Relaxed structures from a DFT study of Ni on Si's site at the 30° Shockley partial in Si (Fd-3m)

They can include metastable forms and reference structures, such as a clean host or a free molecule. Learned potentials proposed many of the starting structures, and made any amorphous part.

The defect in the dipole's cell (NiSi575), relaxed in r2SCAN:
576
Lattice="20.5541 -18.8822 0.9265 19.5229 18.8822 -0.7957 0 0 15.3992" pbc="T T T"
Si 11.99 9.036 -0.316
Si 27.572 9.81 -0.264
Si 25.386 6.664 -0.167
Si 25.364 9.013 -0.182
Si 14.229 9.819 -0.205
Si 14.252 12.19 -0.188
Si 16.55 3.535 -0.08
Si 23.232 3.528 -0.059
Si 16.499 5.892 -0.149
Si 23.175 5.88 -0.119
Si 18.725 6.67 -0.12
Si 18.705 9.027 -0.139
Si 20.93 9.807 -0.134
Si 20.937 12.164 -0.109
Si 23.158 12.947 -0.134
Si 16.495 12.961 -0.121
Si 16.548 15.322 -0.052
Si 23.191 15.304 -0.071
Si 21.023 2.741 -0.037
Si 18.793 16.109 -0.024
Si 12.379 -0.412 0.142
Si 18.918 -0.397 0.089
Si 25.73 -0.375 0.1
Si 14.55 0.389 0.072
Si 21.124 0.387 0.075
Si 12.422 -2.781 0.266
Si 25.784 -2.726 0.275
Si 28.089 -6.647 0.411
Si 10.288 -6.04 0.432
Si 10.283 -3.73 0.434
Si 30.318 -5.817 0.517
Si 30.325 -3.418 0.461
Si 8.05 -6.738 0.553
Si 5.876 -2.777 0.667
Si 32.573 -2.651 0.778
Si 5.948 -0.395 0.844
Si 3.783 0.409 0.934
Si 39.526 -0.405 1.068
Si 32.727 -0.241 1.053
Si 37.328 0.405 1.114
Si 4.063 2.764 1.157
Si 6.332 3.53 1.24
Si 6.377 5.896 1.318
Si 33.105 3.571 1.397
Si 33.119 5.922 1.463
Si 8.626 6.651 1.519
Si 30.974 2.592 1.617
Si 28.709 6.689 1.606
Si 28.694 9.033 1.63
Si 10.873 9.848 1.581
Si 9.184 -0.627 1.715
Si 10.949 2.694 1.68
Si 13.135 5.883 1.682
Si 26.509 5.883 1.745
Si 15.354 9.037 1.734
Si 13.173 3.518 1.764
Si 26.562 3.529 1.806
Si 19.843 5.882 1.814
Si 15.365 6.673 1.759
Si 22.061 6.663 1.805
Si 22.038 9.016 1.787
Si 17.587 9.814 1.781
Si 24.255 9.796 1.751
Si 24.254 12.145 1.772
Si 17.602 12.174 1.806
Si 19.834 12.955 1.824
Si 17.681 2.745 1.868
Si 24.358 2.744 1.866
Si 19.899 3.527 1.875
Si 19.882 15.313 1.892
Si 22.109 16.106 1.877
Si 15.598 -0.4 2.045
Si 22.279 -0.4 1.988
Si 11.244 0.367 2.037
Si 17.804 0.392 2.01
Si 24.486 0.391 1.961
Si 17.964 -16.108 2.082
Si 20.192 -15.315 2.069
Si 20.243 -12.956 2.145
Si 20.18 -3.535 2.118
Si 15.725 -2.755 2.13
Si 22.399 -2.752 2.128
Si 29.098 -0.202 2.147
Si 15.814 -12.176 2.193
Si 22.474 -12.169 2.164
Si 15.816 -9.822 2.223
Si 22.495 -9.806 2.196
Si 18.034 -9.032 2.189
Si 24.731 -9.02 2.246
Si 18.013 -6.677 2.179
Si 24.73 -6.649 2.23
Si 13.57 -5.91 2.24
Si 20.232 -5.891 2.172
Si 13.527 -3.556 2.192
Si 26.951 -3.459 2.238
Si 11.388 -9.074 2.343
Si 26.968 -5.845 2.311
Si 9.169 -2.888 2.325
Si 29.204 -2.614 2.348
Si 29.2 -9.847 2.405
Si 11.375 -6.734 2.367
Si 31.442 -6.649 2.468
Si 6.944 -5.964 2.496
Si 6.961 -3.624 2.542
Ni 31.194 0.502 2.488
Si 33.683 -5.873 2.639
Si 33.716 -3.495 2.701
Si 7.253 0.364 2.692
Si 35.985 -2.757 2.799
Si 2.71 -0.407 2.852
Si 0.518 0.401 2.899
Si 36.149 -0.392 2.991
Si 33.942 0.45 3.06
Si 7.477 2.705 3.148
Si 34.192 2.795 3.294
Si 32.022 6.692 3.409
Si 9.747 3.434 3.536
Si 29.83 3.584 3.486
Si 9.752 5.827 3.478
Si 29.806 5.928 3.506
Si 11.99 9.036 3.533
Si 11.987 6.653 3.579
Si 14.225 9.831 3.641
Si 27.586 9.796 3.58
Si 14.318 2.737 3.731
Si 27.656 2.751 3.742
Si 16.494 5.887 3.701
Si 23.184 5.88 3.728
Si 18.721 6.667 3.73
Si 25.396 6.668 3.676
Si 18.705 9.025 3.708
Si 25.37 9.017 3.664
Si 20.93 9.807 3.714
Si 14.241 12.206 3.656
Si 20.943 12.165 3.737
Si 23.167 12.949 3.712
Si 16.487 12.967 3.728
Si 21.029 2.742 3.809
Si 16.544 3.528 3.771
Si 23.238 3.527 3.786
Si 16.534 15.328 3.798
Si 23.213 15.307 3.773
Si 18.776 16.112 3.826
Si 18.959 -0.395 3.927
Si 25.51 -0.401 3.936
Si 21.165 0.389 3.911
Si 27.683 0.387 3.916
Si 21.274 -16.114 3.987
Si 16.883 -15.309 4.031
Si 23.517 -15.32 4.015
Si 19.057 -2.75 4.032
Si 12.226 -0.43 4.047
Si 14.44 0.386 3.952
Si 16.916 -12.956 4.102
Si 23.575 -12.96 4.092
Si 19.135 -12.17 4.078
Si 19.145 -9.814 4.11
Si 21.369 -9.032 4.117
Si 21.351 -6.676 4.105
Si 16.901 -5.896 4.105
Si 23.576 -5.896 4.137
Si 16.848 -3.542 4.054
Si 23.528 -3.542 4.075
Si 12.415 -2.777 4.122
Si 25.746 -2.744 4.121
Si 25.817 -12.185 4.159
Si 12.505 -9.853 4.235
Si 25.844 -9.817 4.184
Si 14.709 -9.04 4.158
Si 14.691 -6.688 4.152
Si 28.083 -9.035 4.302
Si 28.093 -6.654 4.261
Si 10.245 -5.921 4.288
Si 10.225 -3.559 4.296
Si 30.347 -3.453 4.314
Si 8.048 -6.737 4.403
Si 30.329 -5.839 4.364
Si 5.918 -2.797 4.508
Si 32.618 -2.72 4.644
Si 6.129 -0.433 4.63
Si 3.921 0.391 4.735
Si 30.784 0.568 4.803
Si 39.445 -0.399 4.921
Si 32.88 -0.379 5.001
Si 37.233 0.404 4.969
Si 4.082 2.755 4.995
Si 6.346 3.52 5.073
Si 33.109 3.602 5.246
Si 6.385 5.889 5.158
Si 33.127 5.939 5.318
Si 30.911 2.826 5.392
Si 8.63 6.649 5.364
Si 10.874 9.845 5.434
Si 10.923 2.68 5.546
Si 13.126 5.872 5.535
Si 28.714 6.67 5.478
Si 28.698 9.019 5.486
Si 13.159 3.503 5.619
Si 26.502 5.894 5.601
Si 15.359 6.668 5.607
Si 15.351 9.034 5.577
Si 22.037 9.015 5.635
Si 17.587 9.811 5.628
Si 24.254 9.793 5.599
Si 24.25 12.141 5.625
Si 17.605 12.171 5.647
Si 17.685 2.747 5.714
Si 24.347 2.744 5.723
Si 19.902 3.528 5.722
Si 26.545 3.546 5.657
Si 19.845 5.882 5.661
Si 22.063 6.662 5.651
Si 19.837 12.955 5.667
Si 19.888 15.313 5.73
Si 22.118 16.107 5.714
Si 28.902 -0.386 5.806
Si 17.83 0.394 5.832
Si 17.944 -16.116 5.941
Si 20.175 -15.321 5.925
Si 15.633 -0.401 5.851
Si 22.245 -0.401 5.872
Si 24.439 0.391 5.86
Si 20.231 -12.963 5.996
Si 15.816 -12.163 6.041
Si 22.461 -12.176 6.016
Si 22.483 -9.817 6.046
Si 18.035 -9.028 6.04
Si 18.012 -6.675 6.033
Si 20.23 -5.891 6.024
Si 13.534 -3.56 6.04
Si 20.176 -3.536 5.971
Si 15.731 -2.755 5.972
Si 22.393 -2.754 5.981
Si 11.092 0.348 5.988
Si 15.819 -9.813 6.074
Si 24.716 -9.038 6.097
Si 24.708 -6.676 6.078
Si 13.575 -5.914 6.081
Si 26.905 -3.525 6.081
Si 11.388 -9.08 6.165
Si 11.379 -6.741 6.166
Si 26.94 -5.888 6.157
Si 29.136 -2.712 6.165
Si 29.2 -9.85 6.254
Si 31.444 -6.655 6.325
Si 6.938 -5.968 6.349
Si 9.144 -2.878 6.302
Si 6.944 -3.629 6.419
Si 33.687 -5.887 6.51
Si 33.728 -3.518 6.585
Si 2.758 -0.404 6.637
Si 7.092 0.392 6.643
Si 35.989 -2.758 6.664
Si 0.558 0.4 6.691
Si 36.13 -0.393 6.905
Si 9.142 -0.624 6.957
Si 33.921 0.43 7.003
Si 7.448 2.723 7.017
Si 34.153 2.787 7.151
Si 9.745 5.832 7.332
Si 32.025 6.714 7.265
Si 9.732 3.442 7.392
Si 29.843 3.544 7.387
Si 29.827 5.899 7.388
Si 11.984 6.651 7.431
Si 11.992 9.032 7.384
Si 27.576 9.801 7.421
Si 16.499 5.894 7.549
Si 25.386 6.668 7.53
Si 25.365 9.016 7.515
Si 14.231 9.815 7.492
Si 14.257 12.183 7.508
Si 14.332 2.738 7.578
Si 27.653 2.764 7.58
Si 16.552 3.536 7.619
Si 23.23 3.529 7.64
Si 23.175 5.881 7.58
Si 18.726 6.67 7.579
Si 18.705 9.027 7.558
Si 20.931 9.806 7.564
Si 20.937 12.164 7.587
Si 23.158 12.947 7.563
Si 16.499 12.956 7.575
Si 16.558 15.315 7.643
Si 23.191 15.303 7.625
Si 27.803 0.417 7.718
Si 21.021 2.741 7.662
Si 18.8 16.108 7.671
Si 21.285 -16.116 7.827
Si 12.381 -0.412 7.842
Si 18.916 -0.396 7.791
Si 25.606 -0.399 7.773
Si 14.554 0.39 7.773
Si 21.12 0.388 7.779
Si 16.856 -15.316 7.887
Si 23.527 -15.326 7.853
Si 23.579 -12.966 7.934
Si 19.128 -12.174 7.929
Si 16.841 -3.537 7.907
Si 23.528 -3.538 7.925
Si 19.05 -2.75 7.885
Si 16.905 -12.959 7.954
Si 25.822 -12.195 8.004
Si 19.143 -9.817 7.961
Si 25.843 -9.825 8.032
Si 14.706 -9.035 8.01
Si 21.367 -9.033 7.968
Si 14.682 -6.685 8.006
Si 21.352 -6.676 7.956
Si 16.893 -5.891 7.957
Si 23.578 -5.895 7.987
Si 12.423 -2.781 7.965
Si 25.752 -2.749 7.97
Si 12.492 -9.823 8.089
Si 28.084 -6.661 8.111
Si 10.289 -6.041 8.129
Si 10.284 -3.732 8.132
Si 28.081 -9.042 8.152
Si 8.053 -6.745 8.245
Si 30.32 -5.838 8.213
Si 30.323 -3.449 8.161
Si 5.877 -2.779 8.364
Si 32.595 -2.714 8.512
Si 5.947 -0.396 8.536
Si 3.781 0.408 8.622
Si 39.546 -0.406 8.746
Si 37.356 0.401 8.787
Si 32.808 -0.371 8.945
Si 4.064 2.762 8.853
Si 6.332 3.529 8.938
Si 6.376 5.894 9.017
Si 33.113 3.61 9.12
Si 33.132 5.948 9.17
Si 8.625 6.649 9.219
Si 28.7 6.714 9.31
Si 28.689 9.05 9.33
Si 10.874 9.843 9.282
Si 9.181 -0.627 9.413
Si 10.949 2.694 9.38
Si 30.907 2.869 9.351
Si 13.135 5.883 9.383
Si 26.505 5.896 9.447
Si 15.355 9.036 9.434
Si 13.173 3.518 9.465
Si 26.548 3.544 9.509
Si 19.845 5.883 9.515
Si 15.366 6.673 9.459
Si 22.063 6.663 9.506
Si 22.039 9.016 9.487
Si 17.589 9.811 9.48
Si 24.256 9.797 9.45
Si 24.254 12.145 9.471
Si 17.606 12.171 9.504
Si 19.836 12.953 9.522
Si 17.683 2.747 9.569
Si 24.35 2.745 9.569
Si 19.902 3.528 9.578
Si 19.887 15.31 9.589
Si 22.113 16.105 9.575
Si 15.602 -0.398 9.748
Si 22.268 -0.399 9.702
Si 28.822 -0.377 9.699
Si 11.242 0.366 9.737
Si 17.81 0.394 9.716
Si 24.469 0.392 9.68
Si 17.964 -16.114 9.779
Si 20.189 -15.318 9.766
Si 20.239 -12.961 9.842
Si 20.178 -3.534 9.82
Si 15.728 -2.753 9.831
Si 22.395 -2.752 9.831
Si 15.821 -12.156 9.895
Si 22.469 -12.178 9.863
Si 15.822 -9.808 9.924
Si 22.486 -9.818 9.895
Si 18.037 -9.025 9.889
Si 24.718 -9.039 9.946
Si 18.015 -6.672 9.879
Si 24.707 -6.677 9.928
Si 13.571 -5.906 9.94
Si 20.232 -5.889 9.873
Si 13.529 -3.553 9.892
Si 26.9 -3.527 9.934
Si 11.388 -9.067 10.043
Si 26.938 -5.889 10.008
Si 9.169 -2.889 10.023
Si 29.123 -2.705 10.019
Si 30.892 0.61 9.962
Si 29.2 -9.85 10.105
Si 11.376 -6.729 10.067
Si 31.449 -6.657 10.169
Si 6.947 -5.971 10.193
Si 6.962 -3.629 10.239
Si 33.698 -5.902 10.35
Si 33.746 -3.539 10.414
Si 7.247 0.363 10.39
Si 36.013 -2.771 10.5
Si 2.721 -0.407 10.544
Si 0.534 0.401 10.587
Si 36.294 -0.416 10.705
Si 34.132 0.389 10.775
Si 7.476 2.704 10.847
Si 34.205 2.767 10.987
Si 32.03 6.717 11.116
Si 9.746 3.433 11.236
Si 29.799 3.713 11.244
Si 9.751 5.827 11.179
Si 29.793 6.02 11.242
Si 11.99 9.036 11.237
Si 11.986 6.653 11.281
Si 14.228 9.821 11.348
Si 27.587 9.797 11.289
Si 14.318 2.738 11.431
Si 27.66 2.771 11.433
Si 16.494 5.888 11.401
Si 23.185 5.881 11.431
Si 18.721 6.668 11.43
Si 25.396 6.672 11.381
Si 18.705 9.026 11.41
Si 25.369 9.021 11.367
Si 20.931 9.808 11.414
Si 14.249 12.193 11.367
Si 20.944 12.165 11.438
Si 23.168 12.949 11.413
Si 16.494 12.956 11.431
Si 21.033 2.743 11.514
Si 16.544 3.529 11.472
Si 23.242 3.527 11.494
Si 16.549 15.315 11.5
Si 23.213 15.307 11.474
Si 18.789 16.107 11.527
Si 18.967 -0.392 11.637
Si 25.539 -0.394 11.648
Si 21.176 0.391 11.63
Si 27.713 0.408 11.605
Si 21.28 -16.114 11.682
Si 16.887 -15.31 11.728
Si 23.521 -15.321 11.712
Si 19.061 -2.746 11.736
Si 12.225 -0.43 11.747
Si 14.438 0.387 11.652
Si 16.92 -12.955 11.8
Si 23.577 -12.961 11.79
Si 19.139 -12.169 11.777
Si 19.147 -9.812 11.81
Si 21.371 -9.03 11.817
Si 21.352 -6.673 11.806
Si 16.905 -5.889 11.806
Si 23.577 -5.894 11.838
Si 16.852 -3.537 11.756
Si 23.529 -3.537 11.777
Si 12.415 -2.776 11.822
Si 25.749 -2.742 11.823
Si 25.819 -12.185 11.859
Si 12.511 -9.834 11.939
Si 25.844 -9.817 11.884
Si 14.715 -9.027 11.859
Si 14.695 -6.678 11.853
Si 28.084 -9.036 12.003
Si 28.093 -6.655 11.959
Si 10.245 -5.919 11.989
Si 10.224 -3.557 11.996
Si 30.344 -3.445 12
Si 8.048 -6.736 12.107
Si 30.33 -5.833 12.055
Si 5.918 -2.799 12.208
Si 32.634 -2.73 12.331
Si 6.126 -0.435 12.332
Si 3.917 0.39 12.439
Si 30.955 0.607 12.418
Si 39.509 -0.407 12.631
Si 33.015 -0.401 12.671
Si 37.326 0.402 12.677
Si 4.082 2.755 12.695
Si 6.346 3.52 12.773
Si 33.144 3.613 12.935
Si 6.385 5.891 12.859
Si 33.146 5.95 13.012
Si 30.946 2.858 13.068
Si 8.63 6.651 13.065
Si 10.873 9.854 13.134
Si 10.922 2.68 13.245
Si 13.126 5.872 13.236
Si 28.712 6.692 13.219
Si 28.696 9.035 13.21
Si 13.158 3.503 13.318
Si 26.506 5.895 13.304
Si 15.36 6.666 13.31
Si 15.353 9.03 13.283
Si 22.037 9.016 13.336
Si 17.588 9.81 13.331
Si 24.254 9.794 13.302
Si 24.249 12.142 13.327
Si 17.685 2.747 13.415
Si 24.36 2.745 13.429
Si 19.902 3.529 13.424
Si 26.557 3.546 13.36
Si 19.845 5.883 13.362
Si 22.063 6.663 13.352
Si 17.607 12.17 13.354
Si 19.838 12.954 13.371
Si 19.89 15.312 13.436
Si 22.12 16.107 13.418
Si 29.024 -0.337 13.458
Si 17.827 0.394 13.534
Si 17.967 -16.112 13.633
Si 20.191 -15.314 13.621
Si 15.631 -0.4 13.551
Si 22.286 -0.394 13.588
Si 24.499 0.395 13.589
Si 20.24 -12.956 13.695
Si 15.831 -12.151 13.739
Si 22.469 -12.169 13.716
Si 22.49 -9.809 13.746
Si 18.042 -9.021 13.741
Si 18.019 -6.668 13.734
Si 20.237 -5.885 13.726
Si 13.533 -3.558 13.74
Si 20.184 -3.53 13.674
Si 15.73 -2.754 13.672
Si 22.403 -2.748 13.687
Si 11.089 0.348 13.687
Si 15.827 -9.803 13.773
Si 24.723 -9.028 13.797
Si 24.719 -6.664 13.777
Si 13.575 -5.911 13.783
Si 26.926 -3.502 13.779
Si 11.389 -9.073 13.869
Si 11.379 -6.735 13.869
Si 26.952 -5.87 13.854
Si 29.16 -2.677 13.851
Si 29.201 -9.845 13.955
Si 31.442 -6.641 14.026
Si 9.143 -2.877 14.003
Si 6.938 -5.966 14.053
Si 6.943 -3.628 14.121
Si 33.687 -5.883 14.213
Si 33.727 -3.509 14.281
Si 7.089 0.392 14.346
Si 35.997 -2.762 14.356
Si 2.765 -0.404 14.353
Si 0.568 0.4 14.416
Si 36.209 -0.403 14.585
Si 34.026 0.433 14.643
Si 9.14 -0.624 14.658
Si 7.447 2.723 14.718
Si 34.192 2.794 14.836
Si 9.745 5.832 15.032
Si 32.033 6.71 14.96
Si 9.731 3.443 15.092
Si 29.905 3.477 15.111
Si 29.853 5.861 15.101
Si 11.983 6.654 15.13
Si 14.331 2.738 15.277
Si 27.687 2.763 15.275
Si 21.289 -16.114 15.529
Si 27.987 0.44 15.468
Si 16.884 -15.305 15.577
Si 23.53 -15.323 15.555
Si 23.582 -12.961 15.635
Si 19.139 -12.166 15.629
Si 16.842 -3.537 15.607
Si 23.552 -3.52 15.627
Si 19.05 -2.75 15.585
Si 16.918 -12.952 15.65
Si 25.824 -12.189 15.705
Si 19.151 -9.809 15.661
Si 25.847 -9.818 15.732
Si 14.708 -9.037 15.709
Si 21.376 -9.023 15.669
Si 14.683 -6.686 15.706
Si 21.364 -6.665 15.657
Si 16.893 -5.892 15.657
Si 23.593 -5.879 15.688
Si 12.495 -9.824 15.788
Si 28.084 -9.031 15.853
